Relaxed structures: C2/c Cu6Sn5(110) on Fm-3m CaS(100)

2 cells of Cu6Sn5(110) on 8 of CaS(100), with [1-12] along [010]; the film is strained by +4.3% and −3.1% in the plane and −0.2% along its normal. The learned potential PET-MAD placed the film on the substrate, for up to three pairs of terminations. DFT then relaxed up to 6 Å on each side of the interface, with the rest of the substrate held and the rest of the film rigid, and the same atoms of each slab alone.

The interface (56 Ca, 48 Cu, 56 S and 40 Sn atoms), relaxed in r2SCAN+rVV10:
200
Lattice="-8.0386 8.0386 0 -4.0193 -12.0579 0 0 0 44.8" pbc="T T F"
S -6.026 -6.031 7.089
S -10.045 -2.012 7.089
S -6.026 -2.012 7.089
S -2.006 -2.012 7.089
S -10.045 2.008 7.089
S -6.026 2.008 7.089
S -2.007 2.008 7.089
S -6.026 6.027 7.089
Ca -4.016 -8.041 7.17
Ca -8.035 -4.022 7.17
Ca -4.016 -4.022 7.17
Ca -8.035 -0.003 7.17
Ca -4.016 -0.003 7.17
Ca -8.035 4.017 7.17
Ca -4.016 4.017 7.17
Ca -8.035 8.036 7.17
Ca -6.027 -6.03 9.929
Ca -10.046 -2.01 9.929
Ca -6.027 -2.01 9.929
Ca -2.007 -2.01 9.929
Ca -10.046 2.009 9.929
Ca -6.027 2.009 9.929
Ca -2.007 2.009 9.929
Ca -6.027 6.028 9.929
S -4.019 -8.039 9.964
S -8.038 -4.02 9.964
S -4.019 -4.02 9.964
S -8.038 -0.001 9.964
S -4.019 -0.001 9.964
S 0 -0.001 9.964
S -8.038 4.019 9.964
S -4.019 4.019 9.964
Ca -4.019 -8.039 12.786
S -6.029 -6.029 12.786
S -2.01 -6.029 12.786
Ca -8.039 -4.019 12.786
Ca -4.019 -4.019 12.786
S -10.048 -2.01 12.786
S -6.029 -2.01 12.786
S -2.01 -2.01 12.786
Ca -8.039 0 12.786
Ca -4.019 0 12.786
Ca 0 0 12.786
S -6.029 2.01 12.786
S -2.01 2.01 12.786
Ca -8.039 4.019 12.786
Ca -4.019 4.019 12.786
S -6.029 6.029 12.786
S -4.019 -8.039 15.628
Ca -6.029 -6.029 15.628
Ca -2.01 -6.029 15.628
S -8.039 -4.019 15.628
S -4.019 -4.019 15.628
Ca -10.048 -2.01 15.628
Ca -6.029 -2.01 15.628
Ca -2.01 -2.01 15.628
S -8.039 0 15.628
S -4.019 0 15.628
S 0 0 15.628
Ca -6.029 2.01 15.628
Ca -2.01 2.01 15.628
S -8.039 4.019 15.628
S -4.019 4.019 15.628
Ca -6.029 6.029 15.628
Ca -4.019 -8.039 18.471
S -6.029 -6.029 18.471
S -2.01 -6.029 18.471
Ca -8.039 -4.019 18.471
Ca -4.019 -4.019 18.471
S -10.048 -2.01 18.471
S -6.029 -2.01 18.471
S -2.01 -2.01 18.471
Ca -8.039 0 18.471
Ca -4.019 0 18.471
Ca 0 0 18.471
S -6.029 2.01 18.471
S -2.01 2.01 18.471
Ca -8.039 4.019 18.471
Ca -4.019 4.019 18.471
S -6.029 6.029 18.471
Ca -6.014 -10.052 21.317
S -4.02 -8.038 21.327
Ca -6.038 -6.035 21.329
Ca -2.045 -6.022 21.293
S -12.042 -4.024 21.264
S -8.044 -4.017 21.319
S -4.035 -4.015 21.29
Ca -10.033 -1.992 21.279
Ca -6.031 -2.003 21.327
Ca -2.026 -2.007 21.285
S -8.028 0.039 21.286
S -4.014 0.011 21.343
Ca -5.995 2.02 21.283
S -8.043 3.999 21.274
S -4.001 4.001 21.341
Ca -6.008 6.006 21.273
S -10.003 -1.954 24.028
Ca -8.142 4.003 24.036
Ca -7.993 7.966 24.012
S -6.052 -6.024 24.122
Ca -4.116 -3.964 24.103
S -2.014 -2.031 24.052
Ca -7.952 0.055 24.052
S -5.957 2.008 24.103
S -6.048 5.971 24.066
S -5.963 -10.089 24.198
Ca -7.988 -8.013 24.25
Ca -4.013 -8.028 24.212
S -2.07 -5.986 24.177
Ca -8.025 -4.014 24.185
S -6.031 -1.986 24.186
Ca -3.975 -0.056 24.241
Cu -5.128 -10.595 26.27
Cu -2.592 -5.183 26.329
Cu -6.058 2.338 26.343
Sn -6.642 4.912 26.659
Sn -9.049 -1.161 26.752
Cu -8.467 -3.549 27.13
Sn -10.997 -3.779 27.281
Cu -6.371 -2.293 27.319
Sn -2.16 -0.702 27.341
Sn -4.415 -6.736 27.373
Cu -6.788 0.152 27.389
Cu -1.266 -3.346 27.509
Sn -8.469 2.168 27.459
Cu -3.532 -9.241 27.62
Cu -4.437 3.866 27.592
Cu -8.916 -5.733 27.851
Sn -3.975 -3.535 27.953
Sn -6.195 -9.429 28.268
Cu -4.673 -0.918 28.496
Cu -6.742 -6.881 28.732
Cu -9.997 0.381 28.668
Cu -7.786 6.215 28.713
Sn -5.242 1.698 28.845
Sn -7.063 -4.286 29.05
Cu -2.237 -2.026 29.573
Cu -4.293 -7.991 29.708
Sn -7.245 -1.118 29.71
Cu -4.868 -5.509 29.751
Cu -2.942 0.479 29.755
Cu -10.025 -4.475 29.852
Cu -8.003 1.429 29.929
Sn -5.384 4.945 29.92
Sn -10.578 -1.933 30.061
Sn -8.507 4.034 30.105
Cu -5.367 -9.944 30.845
Cu -3.316 -3.881 30.773
Sn -0.524 -0.389 30.841
Sn -2.515 -6.395 30.901
Cu -8.343 -3.092 31.135
Cu -6.26 2.809 31.125
Sn -4.287 -1.379 31.213
Sn -6.245 -7.421 31.355
Sn -5.762 -4.238 31.958
Sn -3.752 1.791 31.958
Cu -3.674 -8.508 32.102
Cu -1.665 -2.479 32.102
Sn -9.566 -5.183 32.44
Cu -6.713 -1.663 32.381
Sn -7.556 0.846 32.44
Cu -4.703 4.365 32.381
Sn -9.529 -1.628 33.254
Sn -7.519 4.401 33.254
Sn -4.709 -10.512 33.439
Sn -2.7 -4.483 33.439
Cu -7.127 -6.081 33.483
Cu -5.117 -0.052 33.483
Cu -10.085 0.926 33.462
Cu -8.076 6.955 33.462
Cu -7.781 -3.626 33.644
Cu -5.772 2.403 33.644
Sn -4.758 -7.319 34.214
Sn -2.748 -1.29 34.214
Cu -5.332 -4.752 34.588
Cu -3.322 1.277 34.588
Cu -10.419 -3.764 34.671
Cu -8.41 2.265 34.671
Sn -5.919 -2.128 34.933
Sn -3.91 3.901 34.933
Cu -2.948 -5.846 35.612
Cu -0.939 0.183 35.612
Cu -5.602 -9.386 35.695
Cu -3.593 -3.357 35.695
Cu -8.674 -2.361 35.72
Cu -6.664 3.668 35.72
Sn -7.712 -4.826 36.039
Sn -5.702 1.203 36.039
Sn -9.369 0.187 36.164
Sn -7.36 6.216 36.164
Cu -4.092 -7.72 36.779
Cu -9.046 -6.871 36.833
Sn -11.214 -2.217 36.807
Cu -2.083 -1.691 36.779
Cu -7.036 -0.842 36.833
Sn -9.205 3.812 36.807
Sn -4.919 -5.148 37.34
Sn -2.909 0.881 37.34
Sn -6.665 -7.976 37.745
Sn -4.655 -1.947 37.745

The strained slab of C2/c Cu6Sn5(110) alone (48 Cu and 40 Sn atoms), relaxed in r2SCAN+rVV10:
88
Lattice="-8.0386 8.0386 0 -4.0193 -12.0579 0 0 0 25.6" pbc="T T F"
Sn -8.822 -1.191 7.213
Sn -6.813 4.838 7.217
Cu -4.918 -10.962 7.395
Cu -2.91 -4.936 7.395
Cu -8.206 -3.664 7.408
Cu -6.198 2.365 7.409
Sn -4.388 -6.895 7.944
Sn -10.708 -3.878 7.912
Sn -2.374 -0.865 7.945
Sn -8.7 2.149 7.91
Cu -3.314 -9.335 8.265
Cu -1.307 -3.308 8.266
Cu -6.484 -2.167 8.257
Cu -4.475 3.862 8.258
Cu -8.974 -5.765 8.371
Cu -6.966 0.264 8.373
Sn -6.196 -9.399 8.869
Sn -4.186 -3.37 8.868
Cu -6.756 -6.859 9.333
Cu -4.745 -0.83 9.333
Cu -9.741 0.167 9.392
Cu -7.737 6.199 9.39
Sn -7.194 -4.303 9.681
Sn -5.184 1.725 9.681
Cu -4.224 -8.012 10.314
Cu -2.216 -1.983 10.315
Cu -4.91 -5.544 10.422
Cu -2.901 0.485 10.423
Cu -9.993 -4.512 10.542
Sn -7.388 -1.088 10.516
Cu -7.982 1.518 10.542
Sn -5.38 4.942 10.516
Sn -10.565 -1.986 10.761
Sn -8.556 4.043 10.761
Cu -5.349 -9.92 11.484
Sn -2.509 -6.404 11.512
Cu -3.34 -3.892 11.485
Sn -0.5 -0.375 11.513
Cu -8.314 -3.149 11.84
Cu -6.304 2.881 11.84
Sn -6.248 -7.411 11.974
Sn -4.239 -1.383 11.975
Sn -5.765 -4.222 12.63
Sn -3.756 1.807 12.63
Cu -3.678 -8.492 12.774
Cu -1.668 -2.463 12.774
Sn -9.569 -5.167 13.112
Cu -6.716 -1.648 13.052
Sn -7.56 0.862 13.112
Cu -4.706 4.381 13.052
Sn -9.532 -1.612 13.925
Sn -7.523 4.417 13.925
Sn -4.713 -10.496 14.111
Sn -2.703 -4.467 14.111
Cu -10.089 0.942 14.133
Cu -8.079 6.971 14.133
Cu -7.13 -6.065 14.155
Cu -5.121 -0.036 14.155
Cu -7.785 -3.61 14.316
Cu -5.775 2.418 14.316
Sn -4.761 -7.304 14.885
Sn -2.751 -1.275 14.885
Cu -5.336 -4.737 15.26
Cu -10.423 -3.749 15.342
Cu -3.326 1.292 15.26
Cu -8.413 2.28 15.342
Sn -7.932 -8.142 15.604
Sn -5.922 -2.113 15.604
Cu -2.952 -5.831 16.284
Cu -0.942 0.198 16.284
Cu -5.606 -9.371 16.366
Cu -3.596 -3.342 16.366
Cu -8.677 -2.345 16.391
Cu -6.667 3.684 16.391
Sn -7.715 -4.811 16.711
Sn -5.706 1.218 16.711
Sn -9.373 0.202 16.835
Sn -7.363 6.231 16.835
Cu -4.095 -7.704 17.451
Cu -9.049 -6.856 17.504
Sn -11.218 -2.201 17.479
Cu -2.086 -1.675 17.451
Cu -7.039 -0.827 17.504
Sn -9.208 3.828 17.479
Sn -4.922 -5.132 18.011
Sn -2.913 0.896 18.011
Sn -6.668 -7.96 18.416
Sn -4.659 -1.932 18.416

The interface (56 Ca, 48 Cu, 56 S and 40 Sn atoms), relaxed in r2SCAN+rVV10:
200
Lattice="-8.0386 8.0386 0 -4.0193 -12.0579 0 0 0 44.8" pbc="T T F"
S -6.026 -6.031 7.118
S -10.045 -2.012 7.118
S -6.026 -2.012 7.118
S -2.006 -2.012 7.118
S -10.045 2.008 7.118
S -6.026 2.008 7.118
S -2.007 2.008 7.118
S -6.026 6.027 7.118
Ca -4.016 -8.041 7.2
Ca -8.035 -4.022 7.2
Ca -4.016 -4.022 7.2
Ca -8.035 -0.003 7.2
Ca -4.016 -0.003 7.2
Ca -8.035 4.017 7.2
Ca -4.016 4.017 7.2
Ca -8.035 8.036 7.2
S -4.019 -8.039 9.993
Ca -6.027 -6.03 9.958
S -8.038 -4.02 9.993
S -4.019 -4.02 9.993
Ca -10.046 -2.01 9.958
Ca -6.027 -2.01 9.958
Ca -2.007 -2.01 9.958
S -8.038 -0.001 9.993
S -4.019 -0.001 9.993
S 0 -0.001 9.993
Ca -10.046 2.009 9.958
Ca -6.027 2.009 9.958
Ca -2.007 2.009 9.958
S -8.038 4.019 9.993
S -4.019 4.019 9.993
Ca -6.027 6.028 9.958
Ca -4.019 -8.039 12.816
S -6.029 -6.029 12.816
S -2.01 -6.029 12.816
Ca -8.039 -4.019 12.816
Ca -4.019 -4.019 12.816
S -10.048 -2.01 12.816
S -6.029 -2.01 12.816
S -2.01 -2.01 12.816
Ca -8.039 0 12.816
Ca -4.019 0 12.816
Ca 0 0 12.816
S -6.029 2.01 12.816
S -2.01 2.01 12.816
Ca -8.039 4.019 12.816
Ca -4.019 4.019 12.816
S -6.029 6.029 12.816
S -4.019 -8.039 15.658
Ca -6.029 -6.029 15.658
Ca -2.01 -6.029 15.658
S -8.039 -4.019 15.658
S -4.019 -4.019 15.658
Ca -10.048 -2.01 15.658
Ca -6.029 -2.01 15.658
Ca -2.01 -2.01 15.658
S -8.039 0 15.658
S -4.019 0 15.658
S 0 0 15.658
Ca -6.029 2.01 15.658
Ca -2.01 2.01 15.658
S -8.039 4.019 15.658
S -4.019 4.019 15.658
Ca -6.029 6.029 15.658
Ca -4.019 -8.039 18.5
S -6.029 -6.029 18.5
S -2.01 -6.029 18.5
Ca -8.039 -4.019 18.5
Ca -4.019 -4.019 18.5
S -10.048 -2.01 18.5
S -6.029 -2.01 18.5
S -2.01 -2.01 18.5
Ca -8.039 0 18.5
Ca -4.019 0 18.5
Ca 0 0 18.5
S -6.029 2.01 18.5
S -2.01 2.01 18.5
Ca -8.039 4.019 18.5
Ca -4.019 4.019 18.5
S -6.029 6.029 18.5
Ca -6.037 -10.038 21.263
S -4.008 -8.044 21.326
Ca -10.055 -6.016 21.334
Ca -6.012 -6.039 21.312
S -8.022 -4.038 21.342
S -3.985 -4.008 21.308
Ca -10.036 -2.019 21.337
Ca -6.047 -2.034 21.318
Ca -1.991 -1.981 21.338
S -4.039 -0.004 21.305
S -0.016 0.01 21.343
Ca -6.049 2.027 21.339
S -4.032 4.023 21.328
S -8.02 0.002 21.364
Ca -10.026 1.995 21.358
S -8.053 4.033 21.378
S -2.068 2.051 23.986
S -5.934 -6.088 24.1
S -10.044 -6.006 24.102
Ca -3.914 -4.055 24.058
S -6.024 -2.071 24.121
S -10.056 -2.023 24.119
Ca -4.124 -0.039 24.052
Ca -3.952 -8.092 24.166
Ca -8.065 -7.975 24.152
Ca -12.011 -3.981 24.213
Ca -8.073 -4.032 24.227
Ca -8.068 -0.027 24.246
S -10.019 2.011 24.209
S -6.068 2.021 24.223
S -2.004 -1.918 24.298
Ca -8.038 4.053 24.259
Cu -5.156 -6.282 26.324
Cu -2.195 -0.855 26.34
Sn -2.907 1.707 26.485
Cu -5.545 2.082 26.498
Sn -5.538 -3.725 26.705
Cu -3.13 -4.91 27.316
Sn -8.636 -1.327 27.32
Sn -6.664 4.607 27.28
Sn -7.572 -6.507 27.418
Sn -5.356 -0.468 27.371
Cu -4.755 -11.147 27.492
Cu -5.658 -8.439 27.568
Cu -7.96 -3.961 27.558
Cu -3.55 -2.42 27.648
Sn -10.538 -4.304 27.984
Sn -8.715 1.858 28.04
Cu -4.415 3.311 28.399
Cu -1.319 -3.613 28.453
Cu -11.24 -1.601 28.539
Sn -3.837 -7.011 28.642
Cu -6.356 -2.518 28.804
Sn -1.778 -1.044 28.955
Cu -6.847 3.22 29.501
Cu -8.887 -2.71 29.565
Cu -9.574 -0.2 29.645
Cu -7.49 5.738 29.621
Sn -5.768 -9.924 29.71
Sn -3.877 -3.903 29.742
Cu -6.583 -7.372 29.786
Cu -4.487 -1.244 29.824
Sn -7.126 -4.767 30.033
Sn -5.091 1.303 29.983
Cu -9.952 -4.677 30.724
Cu -7.951 1.368 30.712
Sn -5.101 4.824 30.697
Sn -7.122 -1.114 30.808
Cu -4.854 -5.973 31
Cu -2.859 0.138 31.08
Sn -8.875 3.88 31.133
Sn -10.879 -2.137 31.187
Sn -10.371 1.034 31.858
Sn -8.361 7.063 31.858
Cu -8.283 -3.236 32.002
Cu -6.273 2.793 32.002
Cu -5.292 -10.459 32.28
Sn -6.136 -7.95 32.34
Cu -3.283 -4.43 32.28
Sn -4.126 -1.921 32.34
Sn -6.066 -4.412 33.093
Sn -4.056 1.617 33.093
Sn -9.318 -5.228 33.305
Sn -7.308 0.801 33.305
Cu -3.707 -8.85 33.404
Cu -1.697 -2.821 33.404
Cu -6.651 -1.883 33.388
Cu -4.642 4.146 33.388
Cu -4.343 -6.405 33.56
Cu -2.333 -0.376 33.56
Sn -9.402 -2.089 34.117
Sn -7.392 3.94 34.117
Cu -7.032 -6.489 34.549
Cu -5.022 -0.46 34.549
Cu -9.949 0.495 34.516
Cu -7.94 6.524 34.516
Sn -4.495 -10.943 34.827
Sn -2.485 -4.914 34.827
Cu -7.631 -0.6 35.368
Cu -5.621 5.429 35.368
Cu -5.266 -5.117 35.615
Cu -10.215 -4.133 35.612
Cu -3.257 0.912 35.615
Cu -8.206 1.896 35.612
Sn -4.332 -7.595 35.964
Sn -2.323 -1.566 35.964
Sn -5.894 -2.563 36.139
Sn -3.884 3.466 36.139
Sn -7.774 -4.973 36.723
Cu -8.74 -2.466 36.734
Sn -5.765 1.056 36.723
Cu -6.73 3.563 36.734
Cu -5.597 -9.692 36.758
Cu -3.587 -3.663 36.758
Sn -9.563 0.149 37.296
Sn -7.554 6.177 37.296
Cu -9.139 -6.899 37.733
Sn -11.296 -2.699 37.657
Cu -7.129 -0.87 37.733
Sn -9.287 3.33 37.657

The strained slab of C2/c Cu6Sn5(110) alone (48 Cu and 40 Sn atoms), relaxed in r2SCAN+rVV10:
88
Lattice="-8.0386 8.0386 0 -4.0193 -12.0579 0 0 0 25.6" pbc="T T F"
Sn -5.422 -3.941 7.125
Sn -3.412 2.089 7.124
Cu -4.903 -6.417 7.402
Cu -2.896 -0.387 7.403
Sn -7.454 -6.536 7.981
Sn -8.56 -1.328 7.965
Sn -5.447 -0.507 7.981
Sn -6.544 4.702 7.964
Cu -5.068 -10.986 8.207
Cu -3.059 -4.957 8.206
Cu -7.947 -4 8.248
Cu -5.938 2.029 8.247
Cu -5.652 -8.51 8.348
Cu -3.644 -2.481 8.349
Sn -10.663 -4.197 8.755
Sn -8.655 1.832 8.755
Cu -3.311 -9.681 9.313
Cu -1.304 -3.653 9.315
Cu -6.259 -2.608 9.37
Cu -4.249 3.421 9.37
Sn -3.78 -7.096 9.615
Sn -1.771 -1.067 9.615
Cu -8.866 -2.724 10.23
Cu -6.857 3.306 10.229
Cu -9.51 -0.246 10.344
Cu -7.5 5.783 10.343
Sn -5.937 -9.902 10.468
Cu -6.518 -7.267 10.527
Sn -3.928 -3.873 10.468
Cu -4.508 -1.237 10.527
Sn -7.124 -4.732 10.743
Sn -5.115 1.297 10.742
Cu -9.934 -4.654 11.456
Sn -7.099 -1.149 11.457
Cu -7.924 1.375 11.456
Sn -5.089 4.88 11.456
Cu -4.845 -5.922 11.8
Cu -2.835 0.107 11.8
Sn -10.836 -2.138 11.92
Sn -8.826 3.891 11.921
Sn -10.349 1.059 12.588
Sn -8.34 7.088 12.588
Cu -8.262 -3.211 12.732
Cu -6.252 2.818 12.732
Cu -5.271 -10.434 13.01
Cu -3.261 -4.405 13.01
Sn -6.115 -7.925 13.07
Sn -4.105 -1.896 13.07
Sn -6.045 -4.387 13.823
Sn -4.035 1.642 13.823
Sn -9.297 -5.203 14.035
Sn -7.287 0.826 14.035
Cu -3.686 -8.825 14.134
Cu -1.676 -2.796 14.134
Cu -6.63 -1.858 14.118
Cu -4.62 4.171 14.118
Cu -4.322 -6.38 14.29
Cu -2.312 -0.351 14.29
Sn -9.381 -2.064 14.847
Sn -7.371 3.965 14.847
Cu -9.928 0.52 15.246
Cu -7.918 6.549 15.246
Cu -7.011 -6.464 15.279
Cu -5.001 -0.435 15.279
Sn -4.474 -10.918 15.557
Sn -2.464 -4.889 15.557
Cu -7.61 -0.575 16.098
Cu -5.6 5.454 16.098
Cu -5.245 -5.092 16.345
Cu -10.194 -4.108 16.342
Cu -3.236 0.937 16.345
Cu -8.184 1.921 16.342
Sn -4.311 -7.57 16.693
Sn -2.301 -1.542 16.693
Sn -5.873 -2.538 16.869
Sn -3.863 3.491 16.869
Cu -5.576 -9.667 17.488
Sn -7.753 -4.948 17.453
Cu -3.566 -3.638 17.488
Cu -8.719 -2.44 17.464
Sn -5.744 1.081 17.453
Cu -6.709 3.588 17.464
Sn -9.542 0.174 18.026
Sn -7.532 6.202 18.026
Sn -11.275 -2.674 18.387
Sn -9.266 3.354 18.387
Cu -9.117 -6.874 18.463
Cu -7.108 -0.845 18.463

The interface (56 Ca, 48 Cu, 56 S and 40 Sn atoms), relaxed in r2SCAN+rVV10:
200
Lattice="-8.0386 8.0386 0 -4.0193 -12.0579 0 0 0 44.8" pbc="T T F"
S -6.026 -6.031 7.111
S -10.045 -2.012 7.111
S -6.026 -2.012 7.111
S -2.006 -2.012 7.111
S -10.045 2.008 7.111
S -6.026 2.008 7.111
S -2.007 2.008 7.111
S -6.026 6.027 7.111
Ca -4.016 -8.041 7.192
Ca -8.035 -4.022 7.192
Ca -4.016 -4.022 7.192
Ca -8.035 -0.003 7.192
Ca -4.016 -0.003 7.192
Ca -8.035 4.017 7.192
Ca -4.016 4.017 7.192
Ca -8.035 8.036 7.192
S -4.019 -8.039 9.986
Ca -6.027 -6.03 9.951
S -8.038 -4.02 9.986
S -4.019 -4.02 9.986
Ca -10.046 -2.01 9.951
Ca -6.027 -2.01 9.951
Ca -2.007 -2.01 9.951
S -8.038 -0.001 9.986
S -4.019 -0.001 9.986
S 0 -0.001 9.986
Ca -10.046 2.009 9.951
Ca -6.027 2.009 9.951
Ca -2.007 2.009 9.951
S -8.038 4.019 9.986
S -4.019 4.019 9.986
Ca -6.027 6.028 9.951
Ca -4.019 -8.039 12.808
S -6.029 -6.029 12.808
S -2.01 -6.029 12.808
Ca -8.039 -4.019 12.808
Ca -4.019 -4.019 12.808
S -10.048 -2.01 12.808
S -6.029 -2.01 12.808
S -2.01 -2.01 12.808
Ca -8.039 0 12.808
Ca -4.019 0 12.808
Ca 0 0 12.808
S -6.029 2.01 12.808
S -2.01 2.01 12.808
Ca -8.039 4.019 12.808
Ca -4.019 4.019 12.808
S -6.029 6.029 12.808
S -4.019 -8.039 15.65
Ca -6.029 -6.029 15.65
Ca -2.01 -6.029 15.65
S -8.039 -4.019 15.65
S -4.019 -4.019 15.65
Ca -10.048 -2.01 15.65
Ca -6.029 -2.01 15.65
Ca -2.01 -2.01 15.65
S -8.039 0 15.65
S -4.019 0 15.65
S 0 0 15.65
Ca -6.029 2.01 15.65
Ca -2.01 2.01 15.65
S -8.039 4.019 15.65
S -4.019 4.019 15.65
Ca -6.029 6.029 15.65
Ca -4.019 -8.039 18.492
S -6.029 -6.029 18.492
S -2.01 -6.029 18.492
Ca -8.039 -4.019 18.492
Ca -4.019 -4.019 18.492
S -10.048 -2.01 18.492
S -6.029 -2.01 18.492
S -2.01 -2.01 18.492
Ca -8.039 0 18.492
Ca -4.019 0 18.492
Ca 0 0 18.492
S -6.029 2.01 18.492
S -2.01 2.01 18.492
Ca -8.039 4.019 18.492
Ca -4.019 4.019 18.492
S -6.029 6.029 18.492
Ca -6.028 -6.025 21.297
S -12.05 -4.011 21.323
S -8.049 -4.022 21.322
S -3.993 -4.027 21.272
Ca -6.054 -2.016 21.299
Ca -1.981 -2 21.307
S -4.032 -0.004 21.272
Ca -6.042 2.016 21.346
Ca -2.007 2.007 21.276
S -4.019 4.018 21.334
S -4.013 -8.025 21.372
Ca -10.052 -2.005 21.359
S -8.051 0.012 21.368
Ca -10.035 1.996 21.351
S -8.047 4 21.374
Ca -6.034 6.026 21.352
Ca -3.944 -3.928 23.996
Ca -4.093 -0.06 24.012
S -2.053 1.989 24.035
S -5.998 -5.975 24.056
S -6.051 -2.031 24.084
S -1.983 -1.992 24.085
Ca -4.024 -8.054 24.241
S -10.039 -6.029 24.193
Ca -12.03 -4.042 24.17
Ca -8.065 -4.008 24.159
S -10.076 -1.994 24.182
Ca -8.028 -0.044 24.242
S -6.03 1.991 24.192
Ca -4.047 4.045 24.159
Ca -8.011 4.053 24.252
S -10.016 2 24.437
Sn -2.404 1.047 26.581
Sn -4.884 -5.122 26.699
Cu -2.198 -6.036 26.818
Sn -4.372 -1.937 26.95
Sn -6.332 -7.798 27.112
Cu -5.039 0.665 27.342
Sn -8.152 -2.71 27.378
Cu -0.228 -0.06 27.444
Sn -6.102 3.184 27.431
Cu -7.381 -5.228 27.564
Sn -7.982 0.837 28.043
Sn -10.022 -5.12 28.12
Sn -1.504 -2.196 28.116
Sn -3.427 -8.081 28.191
Cu -8.635 3.374 28.395
Cu -3.671 2.403 28.515
Cu -8.479 -7.163 28.615
Cu -5.754 -3.611 28.62
Cu -10.661 -2.583 28.558
Cu -6.339 -1.128 28.578
Sn -3.191 -4.955 29.175
Sn -1.293 1.215 29.415
Cu -3.893 -2.33 29.641
Cu -8.847 -1.267 29.578
Cu -6.921 4.792 29.558
Cu -5.95 -8.274 29.702
Sn -4.53 0.322 29.974
Sn -6.568 -5.703 30.052
Cu -1.457 -3.365 30.539
Cu -3.457 -9.345 30.594
Cu -4.158 -6.897 30.71
Cu -2.158 -0.916 30.73
Cu -9.25 -5.918 30.804
Sn -6.557 -2.487 30.831
Cu -7.199 0.119 30.761
Sn -4.549 3.512 30.807
Sn -7.785 2.662 30.938
Sn -9.803 -3.357 31.006
Cu -2.551 -5.288 31.798
Sn -9.739 0.233 31.768
Sn -7.758 6.245 31.75
Cu -4.562 -11.34 31.887
Cu -7.592 -4.514 32.136
Cu -5.583 1.515 32.136
Sn -5.504 -8.784 32.278
Sn -3.494 -2.755 32.278
Sn -5.027 -5.597 32.924
Sn -3.017 0.432 32.924
Cu -11.007 -1.793 33.078
Cu -8.998 4.236 33.078
Sn -8.786 -6.573 33.407
Cu -5.935 -3.056 33.401
Sn -6.776 -0.545 33.407
Cu -3.925 2.973 33.401
Sn -8.75 -2.973 34.136
Sn -6.74 3.056 34.136
Sn -11.92 -3.873 34.38
Cu -9.324 -0.458 34.396
Sn -9.911 2.156 34.38
Cu -7.315 5.571 34.396
Cu -6.387 -7.455 34.494
Cu -4.378 -1.426 34.494
Cu -7.033 -4.972 34.584
Cu -5.023 1.057 34.584
Sn -4.087 -8.682 35.224
Sn -2.077 -2.653 35.224
Cu -9.588 -5.125 35.531
Cu -7.579 0.904 35.531
Cu -4.546 -6.129 35.579
Cu -2.536 -0.1 35.579
Sn -5.106 -3.58 36.044
Sn -3.096 2.449 36.044
Cu -10.348 0.819 36.522
Cu -8.338 6.847 36.522
Cu -4.802 -10.823 36.638
Cu -2.792 -4.794 36.638
Cu -7.966 -3.656 36.65
Cu -5.957 2.373 36.65
Sn -6.912 -6.096 36.956
Sn -8.623 -1.068 37.047
Sn -4.903 -0.067 36.956
Sn -6.613 4.961 37.047
Cu -6.365 -2.018 37.538
Cu -11.13 -1.286 37.517
Cu -4.356 4.011 37.538
Cu -9.12 4.742 37.517
Sn -10.479 -3.771 37.729
Sn -8.47 2.258 37.729

The strained slab of C2/c Cu6Sn5(110) alone (48 Cu and 40 Sn atoms), relaxed in r2SCAN+rVV10:
88
Lattice="-8.0386 8.0386 0 -4.0193 -12.0579 0 0 0 25.6" pbc="T T F"
Sn -4.493 -4.986 7.161
Sn -2.484 1.042 7.161
Sn -6.306 -7.858 7.598
Sn -4.297 -1.829 7.598
Cu -2.192 -6.117 8.107
Cu -7.099 -5.324 8.119
Sn -8.061 -2.81 8.138
Cu -0.182 -0.09 8.107
Cu -5.09 0.705 8.119
Sn -6.051 3.22 8.135
Sn -9.94 -5.154 8.844
Sn -7.93 0.877 8.845
Sn -3.534 -8.163 8.878
Sn -1.526 -2.134 8.878
Cu -5.647 -3.631 9.191
Cu -10.616 -2.6 9.218
Cu -3.637 2.398 9.19
Cu -8.605 3.43 9.218
Cu -8.337 -7.161 9.267
Cu -6.328 -1.131 9.267
Sn -3.342 -4.84 9.994
Sn -1.332 1.189 9.993
Cu -5.951 -8.254 10.329
Cu -3.942 -2.225 10.329
Cu -8.828 -1.28 10.281
Cu -6.815 4.747 10.282
Sn -6.531 -5.674 10.693
Sn -4.521 0.355 10.693
Cu -3.466 -9.378 11.263
Cu -1.457 -3.349 11.263
Cu -4.161 -6.923 11.436
Cu -2.151 -0.894 11.436
Cu -9.201 -5.921 11.491
Sn -6.525 -2.517 11.476
Cu -7.192 0.108 11.491
Sn -4.514 3.512 11.476
Sn -9.781 -3.37 11.68
Sn -7.771 2.659 11.681
Sn -9.742 0.221 12.441
Sn -7.732 6.249 12.44
Cu -4.543 -11.328 12.521
Cu -2.534 -5.299 12.521
Cu -7.577 -4.506 12.825
Cu -5.567 1.523 12.825
Sn -5.489 -8.776 12.966
Sn -3.479 -2.747 12.966
Sn -5.011 -5.589 13.612
Sn -3.002 0.44 13.612
Cu -10.992 -1.785 13.766
Cu -8.982 4.244 13.766
Sn -8.77 -6.565 14.095
Cu -5.919 -3.048 14.089
Sn -6.761 -0.537 14.095
Cu -3.91 2.981 14.089
Sn -8.734 -2.965 14.824
Sn -6.725 3.064 14.824
Sn -11.905 -3.865 15.069
Cu -9.309 -0.45 15.084
Sn -9.895 2.164 15.069
Cu -7.299 5.579 15.084
Cu -6.372 -7.447 15.182
Cu -4.362 -1.418 15.182
Cu -7.018 -4.964 15.272
Cu -5.008 1.065 15.272
Sn -4.071 -8.674 15.912
Sn -2.062 -2.645 15.912
Cu -9.573 -5.117 16.219
Cu -7.563 0.912 16.219
Cu -4.53 -6.121 16.267
Cu -2.521 -0.092 16.267
Sn -5.091 -3.572 16.733
Sn -3.081 2.457 16.733
Cu -10.332 0.827 17.21
Cu -8.323 6.856 17.21
Cu -4.787 -10.815 17.326
Cu -2.777 -4.786 17.326
Cu -7.951 -3.648 17.338
Cu -5.941 2.381 17.338
Sn -6.897 -6.088 17.644
Sn -4.887 -0.059 17.644
Sn -8.607 -1.06 17.735
Sn -6.598 4.969 17.735
Cu -6.35 -2.01 18.227
Cu -11.115 -1.278 18.205
Cu -4.34 4.019 18.227
Cu -9.105 4.75 18.205
Sn -10.464 -3.763 18.417
Sn -8.454 2.266 18.417
